Relaxed structures from a DFT study of NH2 adsorbed on Ni/Si-terminated NiSi(010) (axes b < a < c)

They can include metastable forms and reference structures, such as a clean host or a free molecule. Learned potentials proposed many of the starting structures, and made any amorphous part.

A slab (H2NNi40Si40), relaxed in rev-vdW-DF2 with the first 32 atoms held:
83
Lattice="11.2008 0 0 -5.6004 10.3126 0 0 0 22.5" pbc="T T F"
Ni 1.742 0.04 6
Ni 7.342 0.04 6
Si -0.473 0.931 6
Si 5.128 0.931 6
Ni 1.058 2.618 6
Ni 6.659 2.618 6
Si 3.273 3.509 6
Si 8.873 3.509 6
Ni 1.742 5.196 6
Ni 7.343 5.196 6
Si -0.473 6.087 6
Si 5.128 6.087 6
Ni 1.058 7.774 6
Ni 6.659 7.774 6
Si -2.328 8.666 6
Si 3.273 8.666 6
Si 2.328 1.647 7.682
Si 7.928 1.647 7.682
Ni -1.058 2.538 7.682
Ni 4.542 2.538 7.682
Si 0.473 4.225 7.682
Si 6.073 4.225 7.682
Ni -1.742 5.117 7.682
Ni 3.858 5.117 7.682
Si -3.273 6.803 7.682
Si 2.328 6.803 7.682
Ni -1.058 7.695 7.682
Ni 4.542 7.695 7.682
Si 0.473 9.382 7.682
Si 6.073 9.382 7.682
Ni -1.742 10.273 7.682
Ni 3.858 10.273 7.682
Ni 1.761 0.044 9.346
Si 3.259 3.499 9.346
Si -0.456 6.123 9.328
Si 5.156 6.102 9.325
Ni 6.672 7.802 9.342
Si 3.258 8.694 9.329
Ni 7.337 0.048 9.359
Si 5.132 0.915 9.364
Si -0.473 0.952 9.366
Ni 1.056 2.624 9.371
Ni 6.662 2.616 9.384
Si 8.864 3.49 9.357
Ni 1.734 5.202 9.374
Ni 7.347 5.203 9.35
Ni 1.049 7.798 9.366
Si -2.295 8.67 9.389
Ni -1.744 5.151 10.934
Si 2.358 1.605 11.037
Ni 4.55 2.512 11.026
Si 0.441 4.21 11.033
Si 6.006 4.23 10.998
Ni 3.861 5.12 10.952
Si -3.279 6.825 11.032
Si 2.371 6.837 11.006
Ni 4.537 7.728 10.951
Si 6.074 9.401 11.021
Ni 3.885 10.279 11.037
Si 7.936 1.616 11.061
Ni -1.11 2.564 11.112
Ni -1.091 7.678 11.15
Si 0.488 9.349 11.083
Ni -1.692 10.257 11.088
Ni 1.084 2.636 12.541
Ni 1.813 5.22 12.49
Ni 7.2 5.288 12.504
Ni 7.385 0.042 12.609
Ni 1.718 0.072 12.601
Ni 6.729 2.722 12.578
Si 3.213 3.466 12.648
Ni 1.1 7.753 12.605
Ni 6.602 7.813 12.564
Si -0.395 0.921 12.679
Si 5.289 0.952 12.679
Si 8.851 3.739 12.688
Si -0.338 5.961 12.663
Si 5.062 6.124 12.663
Si -2.468 8.645 12.725
Si 3.244 8.589 12.695
N -1.268 4.839 13.95
H -1.923 5.376 14.538
H -0.603 4.358 14.574

A slab (H2NNi40Si40), relaxed in rev-vdW-DF2 with the first 32 atoms held:
83
Lattice="11.2008 0 0 -5.6004 10.3126 0 0 0 22.5" pbc="T T F"
Ni 1.742 0.04 6
Ni 7.342 0.04 6
Si -0.473 0.931 6
Si 5.128 0.931 6
Ni 1.058 2.618 6
Ni 6.659 2.618 6
Si 3.273 3.509 6
Si 8.873 3.509 6
Ni 1.742 5.196 6
Ni 7.343 5.196 6
Si -0.473 6.087 6
Si 5.128 6.087 6
Ni 1.058 7.774 6
Ni 6.659 7.774 6
Si -2.328 8.666 6
Si 3.273 8.666 6
Si 2.328 1.647 7.682
Si 7.928 1.647 7.682
Ni -1.058 2.538 7.682
Ni 4.542 2.538 7.682
Si 0.473 4.225 7.682
Si 6.073 4.225 7.682
Ni -1.742 5.117 7.682
Ni 3.858 5.117 7.682
Si -3.273 6.803 7.682
Si 2.328 6.803 7.682
Ni -1.058 7.695 7.682
Ni 4.542 7.695 7.682
Si 0.473 9.382 7.682
Si 6.073 9.382 7.682
Ni -1.742 10.273 7.682
Ni 3.858 10.273 7.682
Ni 7.358 0.042 9.342
Si -0.462 0.931 9.341
Si 5.143 0.944 9.347
Si 8.848 3.511 9.341
Si -0.438 6.099 9.327
Si -2.336 8.686 9.336
Ni 1.741 0.05 9.353
Ni 1.058 2.626 9.35
Ni 6.648 2.635 9.36
Si 3.274 3.52 9.361
Ni 1.757 5.206 9.365
Ni 7.324 5.207 9.392
Si 5.112 6.105 9.37
Ni 1.075 7.79 9.354
Ni 6.646 7.785 9.362
Si 3.289 8.651 9.379
Si 2.323 1.627 11.038
Si 7.931 1.632 11.03
Ni -1.081 2.525 10.998
Ni 4.515 2.546 11.048
Si 0.433 4.211 11.012
Ni -1.717 5.126 10.965
Si -3.209 6.842 10.995
Ni -1.045 7.719 10.976
Si 0.484 9.398 11.029
Si 6.049 9.366 11.038
Ni -1.712 10.289 11.014
Ni 3.866 10.274 11.014
Si 6.035 4.223 11.065
Ni 3.876 5.135 11.073
Si 2.325 6.805 11.066
Ni 4.517 7.675 11.136
Ni 1.67 5.222 12.547
Ni 7.404 5.258 12.474
Ni 6.738 7.818 12.549
Ni 1.744 0.044 12.564
Ni 7.326 0.092 12.6
Ni 1.014 2.632 12.562
Ni 6.681 2.655 12.571
Si 3.114 3.496 12.617
Si 8.812 3.499 12.635
Si -0.442 6.083 12.644
Ni 1.029 7.825 12.588
Si -0.406 0.881 12.667
Si 5.199 0.926 12.673
Si -2.332 8.655 12.678
Si 3.167 8.684 12.695
Si 5.26 6.074 12.765
N 4.642 5.741 14.348
H 3.663 5.872 14.597
H 5.262 5.826 15.153

A slab (H2NNi40Si40), relaxed in rev-vdW-DF2 with the first 32 atoms held:
83
Lattice="11.2008 0 0 -5.6004 10.3126 0 0 0 22.5" pbc="T T F"
Ni 1.742 0.04 6
Ni 7.342 0.04 6
Si -0.473 0.931 6
Si 5.128 0.931 6
Ni 1.058 2.618 6
Ni 6.659 2.618 6
Si 3.273 3.509 6
Si 8.873 3.509 6
Ni 1.742 5.196 6
Ni 7.343 5.196 6
Si -0.473 6.087 6
Si 5.128 6.087 6
Ni 1.058 7.774 6
Ni 6.659 7.774 6
Si -2.328 8.666 6
Si 3.273 8.666 6
Si 2.328 1.647 7.682
Si 7.928 1.647 7.682
Ni -1.058 2.538 7.682
Ni 4.542 2.538 7.682
Si 0.473 4.225 7.682
Si 6.073 4.225 7.682
Ni -1.742 5.117 7.682
Ni 3.858 5.117 7.682
Si -3.273 6.803 7.682
Si 2.328 6.803 7.682
Ni -1.058 7.695 7.682
Ni 4.542 7.695 7.682
Si 0.473 9.382 7.682
Si 6.073 9.382 7.682
Ni -1.742 10.273 7.682
Ni 3.858 10.273 7.682
Ni 1.751 0.035 9.33
Si 5.159 0.918 9.325
Si -0.458 0.964 9.336
Ni 6.663 2.639 9.347
Si 3.228 3.496 9.307
Si 5.157 6.113 9.324
Ni 7.35 0.053 9.351
Ni 1.044 2.651 9.372
Si 8.894 3.538 9.381
Ni 1.729 5.206 9.353
Ni 7.353 5.211 9.407
Si -0.47 6.09 9.37
Ni 1.053 7.782 9.356
Ni 6.673 7.786 9.385
Si -2.311 8.657 9.361
Si 3.259 8.658 9.352
Ni 4.519 2.509 10.934
Ni 3.862 5.093 10.894
Ni 9.461 0.003 10.96
Si 2.313 1.577 10.998
Si 7.93 1.677 11.032
Si 5.997 4.218 11.026
Si 2.334 6.792 11.034
Si 0.478 9.383 11.043
Si 6.039 9.397 11.013
Ni -1.715 10.258 11.007
Ni -1.072 2.577 11.082
Si 0.563 4.243 11.148
Ni -1.662 5.143 11.122
Si -3.223 6.805 11.07
Ni -1.038 7.692 11.072
Ni 4.497 7.698 11.053
Ni 7.234 5.253 12.543
Ni 6.626 7.816 12.542
Ni 1.715 0.043 12.582
Ni 7.324 0.126 12.575
Ni 1.049 2.559 12.574
Ni 6.605 2.666 12.57
Si 3.182 3.252 12.619
Ni 1.149 7.872 12.599
Si -0.453 0.851 12.696
Si 5.162 0.919 12.667
Si 8.718 3.536 12.661
Ni 2.002 5.237 12.735
Si -0.218 6.099 12.694
Si 5.075 6.115 12.662
Si -2.421 8.645 12.679
Si 3.274 8.792 12.676
N 3.757 5.812 13.927
H 3.534 6.653 14.476
H 4.006 5.071 14.593

A slab (H2NNi40Si40), relaxed in rev-vdW-DF2 with the first 32 atoms held:
83
Lattice="11.2008 0 0 -5.6004 10.3126 0 0 0 22.5" pbc="T T F"
Ni 1.742 0.04 6
Ni 7.342 0.04 6
Si -0.473 0.931 6
Si 5.128 0.931 6
Ni 1.058 2.618 6
Ni 6.659 2.618 6
Si 3.273 3.509 6
Si 8.873 3.509 6
Ni 1.742 5.196 6
Ni 7.343 5.196 6
Si -0.473 6.087 6
Si 5.128 6.087 6
Ni 1.058 7.774 6
Ni 6.659 7.774 6
Si -2.328 8.666 6
Si 3.273 8.666 6
Si 2.328 1.647 7.682
Si 7.928 1.647 7.682
Ni -1.058 2.538 7.682
Ni 4.542 2.538 7.682
Si 0.473 4.225 7.682
Si 6.073 4.225 7.682
Ni -1.742 5.117 7.682
Ni 3.858 5.117 7.682
Si -3.273 6.803 7.682
Si 2.328 6.803 7.682
Ni -1.058 7.695 7.682
Ni 4.542 7.695 7.682
Si 0.473 9.382 7.682
Si 6.073 9.382 7.682
Ni -1.742 10.273 7.682
Ni 3.858 10.273 7.682
Ni 1.755 0.044 9.345
Si -0.461 0.937 9.341
Si 5.149 0.919 9.343
Ni 1.052 2.624 9.344
Ni 6.657 2.628 9.348
Si 3.256 3.52 9.345
Si 5.152 6.099 9.336
Ni 1.044 7.786 9.345
Ni 6.666 7.791 9.349
Si 3.254 8.676 9.337
Ni 7.339 0.044 9.373
Si 8.867 3.53 9.358
Ni 1.728 5.214 9.398
Ni 7.355 5.211 9.361
Si -0.489 6.099 9.369
Si -2.322 8.659 9.366
Si 2.347 1.626 11.023
Si 7.916 1.646 11.043
Ni -1.097 2.539 11.025
Ni 4.536 2.523 10.988
Si 0.434 4.183 11.022
Si 6.052 4.218 11.021
Ni 3.887 5.137 10.991
Si 2.354 6.868 11.04
Ni 4.537 7.719 10.983
Si 6.065 9.399 11.022
Ni -1.714 10.268 11.022
Ni 3.873 10.295 11.008
Ni -1.727 5.139 11.107
Si -3.292 6.803 11.063
Ni -1.078 7.685 11.088
Si 0.504 9.317 11.099
Ni 1.795 5.196 12.422
Ni 1.699 0.102 12.585
Ni 7.369 0.083 12.603
Ni 1.074 2.639 12.561
Ni 6.629 2.655 12.581
Si 3.221 3.466 12.629
Ni 7.3 5.22 12.576
Si -0.29 6.106 12.649
Si 5.188 6.069 12.646
Ni 6.606 7.833 12.58
Si -2.472 8.688 12.643
Si -0.434 0.931 12.684
Si 5.219 0.896 12.651
Si 8.754 3.481 12.669
Ni 1.191 7.818 12.737
Si 3.285 8.684 12.678
N -0.169 6.899 14.241
H -0.918 7.505 14.592
H 0.304 6.411 15.005
